Relaxed structures from a DFT study of gaseous Mo(CO)(NH3); name: ammine(carbonyl)molybdenum

They can include metastable forms and fragments. An ion may have rearranged or come apart. Learned potentials proposed many of the starting structures.

The neutral form of Mo(CO)(NH3) (1 C, 3 H, 1 Mo, 1 N and 1 O atoms, quintet), relaxed in ωB97X-D3(BJ):
7
pbc="F F F"
Mo 0.026 -0.275 -0.714
C 0.084 -0.971 -2.554
O 0.116 -1.381 -3.643
N -0.053 0.559 1.464
H 0.219 1.537 1.503
H 0.587 0.048 2.066
H -0.978 0.483 1.876

The cation of Mo(CO)(NH3) (1 C, 3 H, 1 Mo, 1 N and 1 O atoms, charge +1, sextet), relaxed in ωB97X-D3(BJ):
7
pbc="F F F"
Mo 0.021 -0.243 -0.635
C 0.092 -1.02 -2.673
O 0.128 -1.419 -3.721
N -0.051 0.565 1.481
H 0.215 1.547 1.537
H 0.575 0.069 2.114
H -0.979 0.501 1.896

The anion of Mo(CO)(NH3) (1 C, 3 H, 1 Mo, 1 N and 1 O atoms, charge -1, quartet), relaxed in ωB97X-D3(BJ):
7
pbc="F F F"
Mo 0.021 -0.271 -0.687
C 0.069 -0.972 -2.516
O 0.096 -1.389 -3.619
N -0.041 0.564 1.447
H 0.361 1.5 1.503
H 0.492 -0.042 2.073
H -0.998 0.61 1.8
